Relaxed structures from a DFT study of interstitial H near the interface of SiO2 on Si0.75Ge0.25(110) strained to Si

They can include metastable forms and reference structures, such as a clean host or a free molecule. Learned potentials proposed many of the starting structures, and made any amorphous part.

A periodic cell (Ge48H13O146Si256, net moment 1 μB), relaxed in HSE06:
463
Lattice="10.8886 11.5491 0 -10.8886 11.5491 0 -0.1192 0.8476 31.2664" pbc="T T T"
H -1.381 4.707 0.051
Si -2.475 5.645 0.466
Si 1.523 4.092 0.567
Si -9.386 11.866 0.642
Si 1.505 11.867 0.65
Si 1.491 15.632 0.564
Si -2.928 17.608 0.642
Si 2.868 6.036 0.692
Si 1.471 7.898 0.67
Si -8.16 9.869 0.725
Si 2.734 9.878 0.733
Si -2.952 13.686 0.652
Si 7.931 13.69 0.675
Si 2.831 17.577 0.691
Si 1.451 19.448 0.667
Si -4.129 7.964 0.821
Si -2.794 9.897 0.787
Si 8.061 9.922 0.809
Si -7.98 13.743 0.799
Si 2.899 13.756 0.803
Si 6.711 8.017 0.853
Si -4.255 11.729 0.857
Si 6.631 11.755 0.861
Si -4.204 15.661 0.853
Si 6.698 15.67 0.864
Si 0 0.309 2.516
Si -1.386 2.22 2.478
Si 0.017 4.148 2.478
Si -1.396 6.066 2.547
Si 0.002 11.851 2.519
Si -1.396 13.745 2.474
Si 0.005 15.666 2.469
Si -1.402 17.57 2.475
Ge 0.036 7.964 2.598
Si -1.346 9.922 2.621
Ge 0.002 19.503 2.581
Si -1.357 21.481 2.622
Si 4.032 6.043 2.725
Si -6.885 9.883 2.698
Si 3.991 9.9 2.718
Si 4.016 17.586 2.715
Ge -5.474 7.958 2.774
Ge 5.397 7.99 2.808
Si -5.531 11.776 2.79
Si 5.347 11.793 2.789
Si -6.827 13.714 2.803
Si 4.062 13.735 2.803
Ge -5.482 15.666 2.828
Ge 5.415 15.685 2.827
Si 1.292 4.153 4.498
Si -2.692 6.059 4.541
Si -9.646 11.81 4.542
Si -2.732 13.738 4.474
Si 8.163 13.747 4.475
Si 1.282 15.706 4.492
Si -2.689 17.592 4.503
Si 2.672 6.04 4.614
Si 1.313 7.943 4.634
Ge -8.236 9.889 4.64
Ge -2.703 9.9 4.603
Ge 8.184 9.908 4.607
Si -4.101 11.832 4.625
Si 1.238 11.815 4.55
Si 6.786 11.842 4.62
Si 2.662 17.594 4.607
Si 1.295 19.488 4.616
Si -4.073 7.948 4.679
Si 6.828 7.945 4.683
Ge 2.651 9.903 4.659
Ge -8.271 13.739 4.654
Ge 2.614 13.747 4.651
Si -4.028 15.677 4.674
Si 6.863 15.685 4.679
Si -0.033 0.238 6.509
Ge -1.419 2.165 6.484
Ge -0.016 4.148 6.501
Si 4.086 6.042 6.509
Si -1.385 6.088 6.49
Si -0.037 11.789 6.514
Ge -1.423 13.713 6.483
Ge -0.022 15.697 6.497
Si -1.391 17.636 6.467
Si 4.079 17.591 6.504
Si -5.463 7.973 6.573
Si -0.022 7.978 6.563
Si 5.436 7.971 6.578
Si -6.808 9.898 6.571
Si -1.374 9.885 6.582
Si 4.092 9.901 6.577
Si -5.428 11.801 6.565
Si 5.464 11.809 6.564
Ge -6.808 13.752 6.598
Ge 4.077 13.756 6.597
Si -5.417 15.692 6.563
Si 5.469 15.694 6.563
Si -0.028 19.528 6.553
Si -1.375 21.437 6.583
Ge -2.765 6.062 8.436
Ge -2.765 17.611 8.423
Si 1.337 4.106 8.485
Ge 2.719 6.051 8.475
Si -4.142 8.007 8.522
Si 1.342 7.999 8.483
Si 6.75 8.008 8.528
Si -8.153 9.874 8.504
Si -2.742 9.896 8.496
Si 2.743 9.874 8.507
Si 8.146 9.899 8.497
Ge -9.543 11.817 8.473
Si -4.095 11.812 8.491
Ge 1.347 11.815 8.473
Si 6.795 11.816 8.491
Si -2.764 13.736 8.469
Si 8.128 13.738 8.47
Si -8.185 13.769 8.535
Si 2.701 13.77 8.535
Si -4.113 15.649 8.496
Si 6.775 15.649 8.496
Si 1.334 15.655 8.481
Ge 2.715 17.6 8.472
Si 1.336 19.547 8.476
Si -1.399 2.189 10.392
Si -0.01 4.085 10.41
Ge -1.341 6.064 10.405
Si 4.08 6.088 10.429
Si 0.021 8.023 10.433
Si -1.376 9.9 10.41
Ge -5.485 11.812 10.443
Si -0.036 11.819 10.436
Ge 5.405 11.814 10.443
Si -1.399 13.735 10.39
Si -0.012 15.633 10.407
Ge -1.342 17.612 10.395
Si 4.078 17.636 10.426
Si 0.018 19.572 10.429
Si -1.376 21.451 10.411
Si -0.037 23.37 10.436
Si -5.459 7.987 10.476
Si 5.431 7.987 10.48
Si -6.855 9.86 10.468
Si 4.037 9.861 10.472
Si -6.878 13.75 10.466
Si 4.01 13.75 10.466
Ge -5.472 15.673 10.459
Ge 5.415 15.673 10.458
Si 1.32 4.102 12.349
Ge 2.677 6.068 12.349
Si -2.756 13.742 12.314
Si 8.133 13.744 12.315
Si 1.319 15.65 12.345
Ge 2.676 17.617 12.347
Ge -2.753 6.056 12.387
Si -4.145 7.994 12.431
Si 1.309 8.024 12.405
Si 6.745 7.995 12.434
Si -8.181 9.901 12.414
Ge -2.726 9.901 12.383
Si 2.709 9.902 12.416
Ge 8.163 9.902 12.384
Si -9.543 11.805 12.352
Si -4.113 11.836 12.398
Si 1.345 11.804 12.353
Si 6.777 11.838 12.399
Si -8.212 13.736 12.391
Si 2.676 13.736 12.391
Si -4.104 15.643 12.409
Si 6.783 15.644 12.409
Ge -2.752 17.604 12.38
Si 1.308 19.573 12.401
Ge -1.364 2.219 14.242
Ge -1.365 13.767 14.242
Si 0.011 4.157 14.291
Si -1.356 6.067 14.307
Ge 4.103 6.069 14.327
Si -0.026 7.982 14.35
Si -5.47 11.827 14.316
Ge 0.018 11.781 14.342
Si 5.419 11.828 14.318
Si -6.832 13.722 14.294
Si 4.056 13.721 14.295
Si -5.464 15.621 14.322
Si 5.423 15.621 14.321
Si 0.01 15.705 14.288
Si -1.355 17.616 14.3
Ge 4.101 17.618 14.324
Si -0.026 19.531 14.347
Ge 0.018 23.331 14.34
Si -5.463 8.038 14.388
Si 5.427 8.038 14.391
Si -6.857 9.922 14.382
Si -1.402 9.864 14.371
Si 4.033 9.922 14.384
Si -1.402 21.414 14.372
Si 1.462 4.103 16.145
Si 1.461 15.65 16.141
Ge -2.814 6.06 16.192
Si -4.132 11.828 16.242
Si 6.758 11.828 16.244
Si -8.108 13.722 16.25
Si 2.781 13.721 16.25
Si 6.742 15.64 16.25
Ge -2.812 17.609 16.186
Si 2.731 6.039 16.261
Si -2.812 9.91 16.253
Si 8.077 9.91 16.254
Si -9.53 11.854 16.324
Si 1.359 11.852 16.326
Ge -2.686 13.745 16.26
Ge 8.203 13.745 16.259
Si -4.146 15.641 16.251
Si 2.729 17.587 16.258
Si -4.201 8.024 16.385
Ge 1.306 7.975 16.359
Si 6.689 8.022 16.387
Si -8.18 9.928 16.366
Si 2.711 9.927 16.367
Ge 1.304 19.524 16.357
Si -1.371 5.942 18.046
Si -1.37 17.491 18.039
Si 0.193 4.202 18.06
Si 0.192 15.75 18.056
Si -1.215 2.332 18.164
Si 4.041 5.987 18.197
Si -0.232 7.98 18.242
Si -1.48 9.98 18.161
Si -5.436 11.8 18.197
Si -0.029 11.818 18.248
Si 5.454 11.798 18.2
Si -6.768 13.733 18.195
Si 4.12 13.732 18.196
Si -1.215 13.88 18.165
Si -5.438 15.657 18.219
Si 5.45 15.657 18.216
Si 4.039 17.535 18.193
Si -0.233 19.529 18.241
Si -1.479 21.529 18.162
Si -0.03 23.368 18.245
Si 5.283 7.949 18.365
Si -5.613 7.952 18.359
Si -6.894 9.984 18.37
Si 3.999 9.981 18.369
O -2.285 17.05 19.341
O -2.281 5.499 19.351
H -7.69 13.723 19.369
H 3.199 13.722 19.369
O -2.246 14.303 19.378
O 8.64 14.301 19.377
O 1.045 4.348 19.478
O -4.457 11.737 19.518
O 6.43 11.732 19.524
O 1.045 15.895 19.474
O 3.114 5.971 19.553
O -2.359 10.126 19.551
O 8.534 10.131 19.554
O -10.037 11.595 19.615
O 0.856 11.596 19.616
O -4.491 15.649 19.575
O 6.396 15.651 19.571
O 3.115 17.518 19.551
O -7.764 10.298 19.747
O 3.127 10.293 19.744
O -4.811 7.691 19.794
O 6.087 7.688 19.799
Si -2.919 4.123 19.922
Si -2.916 15.676 19.922
Si 1.914 5.344 20.419
Si 1.915 16.888 20.416
Si 0.285 7.936 20.518
Si -3.466 10.874 20.451
Si 7.426 10.874 20.457
Si 0.285 19.479 20.518
Si -9.12 10.663 20.571
Si 1.775 10.664 20.57
O 1.024 6.564 20.987
O 1.085 9.266 20.981
O 1.026 18.108 20.987
O 1.084 20.81 20.978
H -1.03 7.97 21.184
H -1.029 19.51 21.184
Si -4.786 8.209 21.319
Si 6.114 8.203 21.325
O -4.241 9.729 21.287
O 6.658 9.723 21.294
O -2.621 4.121 21.483
O -2.813 11.907 21.505
O 8.073 11.91 21.511
O -2.609 15.683 21.48
O 2.495 4.526 21.67
O 2.498 16.064 21.663
O -8.949 11.472 21.948
O 1.96 11.474 21.944
O -6.259 8.242 22.004
O 4.64 8.235 22.007
O -3.902 7.234 22.282
O -3.895 18.778 22.294
O -7.822 13.66 22.565
O 3.083 13.661 22.586
O -5.946 15.52 22.563
O 4.947 15.526 22.565
Si -7.541 15.241 22.727
Si 3.352 15.245 22.73
Si -2.171 4.607 22.932
Si -2.166 16.155 22.936
O -1.709 6.166 22.985
Si -3.191 12.387 23
Si 7.695 12.388 23.008
O -4.279 13.569 23.008
O 6.603 13.566 23.02
O -1.706 17.713 23.011
Si -8.825 12.54 23.151
Si 2.076 12.534 23.154
O -0.936 3.726 23.455
Si -2.783 7.285 23.468
O -0.934 15.267 23.454
Si -2.786 18.827 23.491
O 0.693 1.699 23.645
Si 4.457 8.348 23.612
Si -6.439 8.358 23.609
O -2.466 8.876 23.647
O 0.7 13.239 23.633
Si -4.809 14.971 23.59
Si 6.079 14.973 23.596
O -2.463 20.417 23.668
O -3.529 4.391 23.806
O -3.874 11.166 23.771
O 7.018 11.162 23.776
O -1.859 12.822 23.773
O 9.026 12.829 23.78
O -3.531 15.94 23.8
O -7.663 9.316 23.988
O 3.228 9.304 23.984
Si -0.693 2.301 24.186
O 4.107 6.88 24.215
O -5.055 8.921 24.245
Si -0.684 13.84 24.177
O 4.098 18.441 24.214
O 2.934 4.052 24.259
O 5.836 8.917 24.255
O 2.937 15.625 24.256
Si -3.653 9.719 24.401
Si 7.238 9.716 24.413
O -8.209 11.803 24.457
O 2.681 11.789 24.462
H 0.4 9.203 24.839
O 0.806 10.068 24.842
H 0.403 20.763 24.827
O 0.805 21.63 24.846
O -3.042 6.856 25.026
Si -8.489 10.295 24.977
Si 2.401 10.278 24.976
O -5.545 14.837 25.034
O 5.338 14.842 25.039
O -3.054 18.398 25.051
Si -6.994 15.35 25.547
Si 3.893 15.373 25.547
Si 3.594 6.703 25.745
Si 3.593 18.267 25.746
O -0.794 2.557 25.791
O 1.992 6.966 25.848
O -0.772 14.085 25.783
O 1.989 18.505 25.86
O -3.287 9.939 25.957
O 7.605 9.944 25.967
O -0.604 18.701 26.143
O -0.608 7.187 26.169
O 3.985 5.235 26.298
Si -2.089 6.504 26.287
O -1.824 16.429 26.34
O 4.004 16.805 26.298
Si -2.082 18.022 26.293
O -1.81 4.915 26.358
O 2.891 10.035 26.506
O -7.997 10.07 26.51
H -4.232 12.261 26.48
H 6.655 12.265 26.485
O -7.613 14.22 26.503
O 3.249 14.263 26.508
O 4.357 7.838 26.588
O -6.548 7.869 26.579
Si 0.81 7.049 26.945
Si 0.799 18.595 26.946
Si -1.419 3.471 26.971
Si -4.106 10.897 26.991
Si 6.777 10.9 26.995
Si -1.42 14.99 26.957
O -5.551 10.257 27.223
O 5.332 10.254 27.201
Si -6.816 9.292 27.295
Si 4.083 9.27 27.289
O -2.833 7.071 27.599
O -2.744 14.35 27.647
O -2.76 18.578 27.645
O 8.134 14.416 27.671
O -9.492 12.857 27.811
O 1.422 12.864 27.828
O 0.896 5.774 27.901
O 1.04 8.313 27.91
Si -8.212 13.827 27.936
Si 2.677 13.864 27.95
O 0.875 17.34 27.931
O 1.008 19.879 27.888
O -0.377 3.6 28.204
O -0.392 15.147 28.198
O -3.364 10.903 28.425
O 7.502 10.908 28.437
O -0.977 12.039 28.567
O 9.887 12.045 28.579
O 2.214 3.639 28.681
O -1.166 9.444 28.708
O 2.188 15.208 28.712
O -1.196 20.997 28.728
Si 0.835 4.465 28.816
O 3.868 8.882 28.849
O -7.118 13.042 28.835
O 3.804 13.107 28.828
Si 0.799 16.023 28.834
O -7.046 8.903 28.856
O -3.502 16.497 28.946
O -3.383 5.028 29.047
Si -3.549 6.621 28.965
O -5.109 7.053 28.973
Si -10.327 12.132 28.982
Si 0.58 12.13 28.988
Si -3.418 14.901 29.013
Si -3.464 18.093 29.007
Si 0.389 9.195 29.075
Si -1.92 10.824 29.086
Si 8.944 10.833 29.105
O -4.936 14.383 29.11
O 5.95 14.516 29.135
Si 7.491 14.971 29.052
O -4.969 18.684 29.096
Si 0.365 20.746 29.071
O 1.148 10.621 29.156
O 1.125 22.172 29.15
Si -6.167 7.938 29.821
Si 4.768 7.985 29.858
Si -6.078 13.609 29.93
Si 4.828 13.685 29.932
O -2.825 7.288 30.265
O -2.564 14.464 30.331
O -2.577 18.523 30.306
O 0.629 4.847 30.368
O -10.196 12.883 30.411
O 0.692 12.879 30.419
O 8.322 14.459 30.353
O 0.55 16.392 30.388
O 0.489 8.525 30.54
O 0.488 20.07 30.53
O 3.719 18.522 30.644
O 3.782 6.985 30.665
O -2.015 10.909 30.692
O 8.846 10.911 30.708
O -5.312 8.857 30.841
O -5.374 12.443 30.799
O 5.54 12.509 30.778
O 5.517 8.99 30.873
H -7.325 10.721 30.859
H 3.573 10.756 30.871
O -6.896 14.584 30.926
O 3.986 14.627 30.938
H -5.303 16.553 31.009
H 5.615 16.613 31.009

A periodic cell (Ge48H13O146Si256, charge -1), relaxed in HSE06:
463
Lattice="10.8886 11.5491 0 -10.8886 11.5491 0 -0.1192 0.8476 31.2664" pbc="T T T"
Si -3.732 7.674 0.027
Si 1.511 4.078 0.598
Si -2.823 9.783 0.605
Si 1.453 15.601 0.613
Si 2.853 6.026 0.695
Si 1.451 7.886 0.684
Si -9.366 11.83 0.666
Si 1.511 11.86 0.679
Si -2.974 13.615 0.657
Si 7.993 13.731 0.732
Si 2.799 17.53 0.725
Si -2.938 17.578 0.658
Si 1.458 19.431 0.663
Si -8.126 9.835 0.754
Si 2.73 9.864 0.762
Si 8.055 9.916 0.824
Si -4.271 11.629 0.825
Si -7.984 13.728 0.816
Si 6.71 8 0.869
Si 6.678 11.796 0.86
Si 2.889 13.754 0.868
Si -4.205 15.616 0.864
Si -2.621 5.856 0.953
Si 6.742 15.673 0.997
Si 0.022 0.271 2.541
Si -1.347 2.188 2.537
Ge -5.181 7.967 2.489
Si -1.429 9.833 2.543
Si -0.053 11.773 2.5
Si -1.421 13.692 2.482
Si -0.03 15.62 2.49
Si -1.407 17.545 2.486
Si 0.066 4.095 2.56
Ge 0.026 7.93 2.631
Ge 0.002 19.478 2.577
Si -1.354 21.456 2.634
Si 4.027 6.025 2.729
Si -6.789 9.761 2.693
Si 4.005 9.897 2.734
Si 4.125 17.684 2.671
Si -1.321 5.98 2.824
Ge 5.393 7.974 2.822
Si -5.536 11.724 2.772
Si 5.365 11.793 2.783
Si -6.811 13.678 2.81
Ge -5.488 15.644 2.834
Si 4.067 13.726 2.851
Ge 5.386 15.691 2.896
Si 1.206 11.774 4.538
Si -2.747 13.7 4.48
Si 8.168 13.728 4.507
Si 1.307 15.704 4.476
Si -2.692 17.57 4.512
Si 2.713 17.595 4.545
Si 1.342 4.11 4.551
Si 2.682 6.027 4.629
Si -4.117 7.916 4.632
Si 1.326 7.936 4.65
Ge -8.189 9.841 4.61
Ge -2.713 9.843 4.584
Ge 8.186 9.888 4.617
Si -9.609 11.759 4.553
Si -4.102 11.786 4.609
Si 6.791 11.824 4.628
Si 1.31 19.463 4.609
Si -2.701 6.045 4.706
Si 6.829 7.925 4.694
Ge 2.661 9.895 4.676
Ge -8.239 13.693 4.676
Ge 2.584 13.709 4.662
Si -4.028 15.651 4.677
Si 6.865 15.662 4.727
Si -0.014 0.211 6.512
Ge -1.401 2.139 6.502
Ge -0.002 4.124 6.532
Si 4.096 6.025 6.52
Si -0.046 11.762 6.514
Ge -1.415 13.7 6.475
Ge -0.005 15.686 6.483
Si -1.384 17.619 6.469
Si 4.079 17.576 6.487
Si -0.017 19.507 6.547
Si -1.367 6.067 6.595
Si -5.45 7.948 6.562
Si -0.013 7.966 6.582
Si 5.44 7.956 6.589
Si -6.803 9.863 6.573
Si -1.382 9.861 6.566
Si 4.098 9.889 6.593
Si -5.415 11.761 6.561
Si 5.465 11.796 6.571
Ge -6.783 13.715 6.615
Ge 4.061 13.731 6.606
Si -5.413 15.669 6.569
Si 5.456 15.669 6.589
Si -1.365 21.416 6.588
Ge -2.76 17.596 8.425
Si 1.352 4.083 8.506
Ge -2.767 6.044 8.504
Ge 2.723 6.036 8.482
Si -4.144 7.988 8.523
Si 1.35 7.988 8.497
Si 6.757 7.994 8.535
Si -8.147 9.853 8.504
Si -2.738 9.87 8.491
Si 2.746 9.863 8.52
Si 8.153 9.884 8.501
Ge -9.535 11.796 8.481
Si -4.083 11.79 8.485
Ge 1.341 11.797 8.475
Si 6.8 11.802 8.496
Si -8.173 13.746 8.545
Si -2.756 13.719 8.465
Si 8.135 13.722 8.48
Si 2.695 13.751 8.546
Si -4.105 15.632 8.498
Si 1.334 15.641 8.479
Si 6.773 15.629 8.516
Ge 2.718 17.583 8.459
Si 1.339 19.529 8.475
Si -1.395 2.176 10.399
Si -0.004 4.071 10.426
Si 4.085 6.076 10.433
Si 0.024 8.01 10.445
Si -1.375 9.884 10.409
Ge -5.477 11.796 10.437
Si -0.038 11.803 10.438
Ge 5.408 11.804 10.448
Si -1.399 13.722 10.39
Si -0.012 15.62 10.405
Ge -1.34 17.6 10.398
Si 4.078 17.624 10.418
Si 0.02 19.559 10.428
Si -1.372 21.439 10.415
Si -0.033 23.357 10.44
Ge -1.335 6.048 10.45
Si -5.457 7.974 10.476
Si 5.435 7.976 10.486
Si -6.852 9.846 10.47
Si 4.041 9.851 10.482
Si -6.869 13.733 10.474
Si 4.007 13.737 10.475
Ge -5.468 15.66 10.461
Ge 5.413 15.658 10.473
Si -2.756 13.732 12.314
Si 8.132 13.737 12.315
Si 1.318 15.642 12.344
Ge 2.675 17.607 12.339
Si 1.326 4.093 12.36
Ge -2.754 6.046 12.416
Ge 2.679 6.06 12.351
Si -4.146 7.985 12.432
Si 1.312 8.016 12.414
Si 6.747 7.987 12.44
Si -8.181 9.893 12.414
Ge -2.725 9.89 12.382
Si 2.71 9.894 12.424
Ge 8.163 9.894 12.386
Si -9.541 11.796 12.355
Si -4.111 11.826 12.394
Si 1.343 11.795 12.355
Si 6.778 11.83 12.403
Si -8.208 13.726 12.396
Si 2.674 13.726 12.398
Si -4.103 15.635 12.412
Si 6.781 15.636 12.422
Ge -2.751 17.596 12.383
Si 1.308 19.564 12.401
Ge -1.363 2.216 14.234
Ge -1.367 13.762 14.243
Si 0.011 4.154 14.299
Si -1.357 6.063 14.329
Ge 4.103 6.065 14.327
Si -5.472 11.822 14.31
Ge 0.017 11.777 14.343
Si 5.419 11.823 14.321
Si -6.832 13.717 14.298
Si 4.055 13.716 14.301
Si -5.465 15.617 14.323
Si 5.421 15.617 14.331
Si 0.008 15.699 14.285
Si -1.356 17.611 14.303
Ge 4.099 17.613 14.318
Si -0.026 19.527 14.347
Ge 0.016 23.327 14.34
Si -5.466 8.035 14.382
Si -0.027 7.978 14.356
Si 5.427 8.034 14.397
Si -6.86 9.919 14.383
Si -1.403 9.86 14.372
Si 4.034 9.919 14.389
Si -1.402 21.409 14.372
Si 1.458 15.647 16.137
Si 1.46 4.102 16.151
Ge -2.821 6.061 16.207
Si -4.138 11.829 16.234
Si 6.76 11.828 16.245
Ge 8.203 13.745 16.244
Ge -2.816 17.609 16.188
Si 2.729 6.038 16.26
Si -2.817 9.913 16.251
Si 8.075 9.908 16.253
Si -9.536 11.853 16.324
Si 1.359 11.852 16.327
Si -8.112 13.721 16.251
Ge -2.692 13.745 16.26
Si 2.781 13.72 16.257
Si -4.15 15.641 16.253
Si 6.739 15.639 16.261
Si 2.726 17.584 16.25
Si -4.208 8.028 16.375
Ge 1.304 7.975 16.363
Si 6.687 8.022 16.394
Si -8.185 9.932 16.366
Si 2.71 9.926 16.372
Ge 1.305 19.523 16.357
Si 0.185 15.754 18.047
Si -1.375 17.494 18.041
Si -1.218 2.329 18.144
Si 0.189 4.204 18.064
Si -1.376 5.944 18.055
Si 4.035 5.993 18.195
Si -0.24 7.987 18.24
Si -1.484 9.988 18.158
Si -5.442 11.812 18.186
Si -0.031 11.824 18.245
Si 5.457 11.802 18.201
Si -6.776 13.741 18.195
Si 4.121 13.735 18.204
Si -1.221 13.884 18.164
Si -5.443 15.663 18.22
Si 5.448 15.663 18.231
Si 4.035 17.543 18.183
Si -0.233 19.53 18.241
Si -1.483 21.527 18.16
Si -0.037 23.367 18.242
Si -5.631 7.97 18.333
Si 5.277 7.953 18.373
Si -6.908 10.003 18.373
Si 3.999 9.988 18.371
O 8.605 14.285 19.331
O -2.284 17.054 19.348
O -2.279 5.491 19.362
H -7.692 13.725 19.372
H 3.201 13.718 19.378
O -2.244 14.31 19.384
O 1.036 4.351 19.486
O 3.097 5.987 19.544
O 6.429 11.729 19.528
O -4.449 11.769 19.498
O 1.039 15.905 19.463
O 3.1 17.542 19.535
O -2.359 10.145 19.551
O 8.526 10.118 19.552
O -10.051 11.603 19.619
O 0.853 11.605 19.615
O -4.494 15.654 19.573
O 6.391 15.663 19.59
O 3.129 10.31 19.747
O -4.816 7.719 19.758
O 6.064 7.684 19.816
O -7.772 10.323 19.755
Si -2.916 4.108 19.914
Si -2.919 15.68 19.925
Si 1.9 5.362 20.416
Si -3.469 10.903 20.438
Si 1.907 16.902 20.401
Si 0.278 7.956 20.512
Si 7.424 10.865 20.457
Si 0.28 19.489 20.518
Si -9.133 10.678 20.579
Si 1.775 10.677 20.57
O 1.006 6.579 20.981
O 1.089 9.277 20.977
O 1.018 18.114 20.985
O 1.083 20.818 20.979
H -1.037 8.007 21.174
H -1.032 19.522 21.187
Si -4.795 8.237 21.28
Si 6.092 8.207 21.341
O 6.652 9.722 21.298
O -4.267 9.763 21.259
O -2.561 4.053 21.463
O -2.822 11.934 21.496
O 8.082 11.897 21.508
O -2.627 15.687 21.487
O 2.498 16.07 21.636
O 2.491 4.566 21.674
O 1.955 11.485 21.945
O -6.262 8.254 21.977
O 4.618 8.257 22.021
O -8.986 11.489 21.96
O -3.882 7.257 22.203
O -3.926 18.78 22.316
O -7.87 13.691 22.54
O 4.953 15.53 22.517
O 3.079 13.672 22.572
O -5.962 15.523 22.568
Si -7.56 15.262 22.727
Si 3.359 15.256 22.701
Si -2.145 4.608 22.899
O -1.686 6.17 22.872
Si -2.186 16.162 22.943
Si -3.2 12.398 22.997
Si 7.692 12.391 22.997
O -4.296 13.573 23.022
O 6.604 13.573 22.983
O -1.73 17.721 23.014
Si 2.071 12.553 23.15
Si -8.847 12.565 23.158
Si -2.745 7.304 23.365
O -0.928 3.745 23.491
Si 6.09 14.988 23.547
O -0.951 15.278 23.459
Si -2.809 18.83 23.508
Si -6.44 8.371 23.584
Si 4.429 8.371 23.627
O -2.452 8.898 23.585
O 0.69 13.257 23.618
Si -4.829 14.975 23.601
O 0.679 1.705 23.702
O -3.523 4.413 23.745
O -3.878 11.164 23.748
O -2.489 20.421 23.678
O 7.007 11.174 23.774
O -1.868 12.832 23.771
O 9.017 12.842 23.77
O -3.55 15.944 23.807
O 3.206 9.333 23.999
O -7.639 9.358 23.977
Si -0.716 2.313 24.22
O 4.062 6.904 24.223
O -5.04 8.905 24.207
Si -0.693 13.849 24.178
O 2.957 15.654 24.223
O 4.057 18.457 24.168
O 2.916 4.068 24.259
O 5.812 8.934 24.269
Si -3.645 9.712 24.368
Si 7.217 9.73 24.421
O -8.176 11.846 24.445
O 2.675 11.817 24.462
O -3.001 6.846 24.901
O 0.792 10.12 24.862
H 0.46 20.801 24.896
O 0.859 21.67 24.9
H 0.358 9.277 24.984
Si -8.432 10.343 24.988
Si 2.389 10.314 24.995
O -5.571 14.845 25.042
O 5.362 14.868 24.993
O -3.069 18.395 25.065
Si 3.922 15.405 25.507
Si -7.02 15.368 25.553
Si 3.58 18.281 25.71
O -0.879 2.551 25.825
Si 3.554 6.72 25.754
O -0.77 14.087 25.783
O 1.948 6.958 25.873
O -3.296 9.931 25.927
O 1.975 18.484 25.859
O 7.593 9.963 25.971
O -0.616 18.698 26.138
Si -2.119 6.527 26.215
O -0.65 7.252 26.222
O -1.767 4.956 26.302
O 3.967 5.255 26.298
O -1.827 16.423 26.349
O 4.034 16.833 26.257
Si -2.09 18.016 26.304
H -4.429 12.176 26.381
O -6.557 7.9 26.508
O 2.884 10.067 26.521
O -7.887 10.156 26.505
H 6.66 12.281 26.523
O -7.658 14.256 26.512
O 3.283 14.302 26.468
O 4.319 7.857 26.592
Si 0.787 18.607 26.947
Si -1.448 3.53 26.988
Si 0.777 7.084 26.983
Si -4.115 10.877 26.978
Si 6.772 10.908 27.016
Si -1.407 14.988 26.97
O 5.324 10.263 27.204
Si -6.804 9.271 27.32
Si 4.069 9.287 27.303
O -3.051 7.063 27.397
O -5.456 10.118 27.413
O -2.729 14.346 27.66
O 8.083 14.619 27.749
O -2.764 18.571 27.658
O -9.53 12.908 27.833
O 1.562 12.887 27.845
O 1 19.927 27.833
O 1.056 8.363 27.912
Si 2.767 13.943 27.94
O 0.849 5.836 27.974
Si -8.247 13.873 27.954
O 0.84 17.392 27.98
O -0.381 3.634 28.198
O -0.354 15.153 28.186
O -3.264 11.087 28.326
O 7.497 10.89 28.455
O -0.852 12.134 28.495
O 9.866 12.062 28.609
O 2.192 3.689 28.702
O -1.115 9.559 28.67
O 2.23 15.28 28.676
O -1.188 21.005 28.729
Si -3.716 6.794 28.832
O -7.169 8.807 28.83
O -7.147 13.077 28.83
O 3.956 13.263 28.791
Si 0.817 16.045 28.845
Si 0.804 4.501 28.856
O -5.342 6.851 28.854
O 3.871 8.891 28.862
O -3.512 16.486 28.947
Si -1.841 10.963 29.027
Si -10.343 12.15 29.001
Si 0.683 12.177 28.986
Si -3.421 14.89 29.023
Si -3.473 18.082 29.019
Si 0.416 9.257 29.08
Si 8.942 10.828 29.123
O -4.94 14.373 29.113
O -4.98 18.675 29.098
Si 0.38 20.762 29.054
O 1.126 22.195 29.125
O -3.239 5.285 29.207
O 1.219 10.659 29.175
Si 7.539 15.219 29.161
O 5.986 14.804 29.288
Si -6.331 7.766 29.767
O -3.232 7.989 29.799
Si 4.762 7.978 29.868
Si -6.096 13.612 29.932
Si 4.892 13.84 29.97
O -2.569 14.452 30.337
O -2.59 18.508 30.319
O 0.574 4.839 30.417
O -10.198 12.868 30.443
O 0.773 12.921 30.419
O 8.39 14.618 30.412
O 0.559 16.357 30.407
O 0.48 8.571 30.539
O 0.521 20.071 30.502
O -1.946 11.113 30.626
O 3.512 18.374 30.555
O 3.768 6.98 30.666
O 8.846 10.887 30.725
O -5.419 12.419 30.778
O 5.621 12.629 30.752
O -5.454 8.579 30.854
O 5.517 8.973 30.887
H -7.334 10.68 30.852
H 3.579 10.747 30.906
O -6.905 14.588 30.934
O 3.961 14.668 30.99
H -5.306 16.533 31.021
H 5.704 16.702 31.114
H -1.715 6.3 31.212
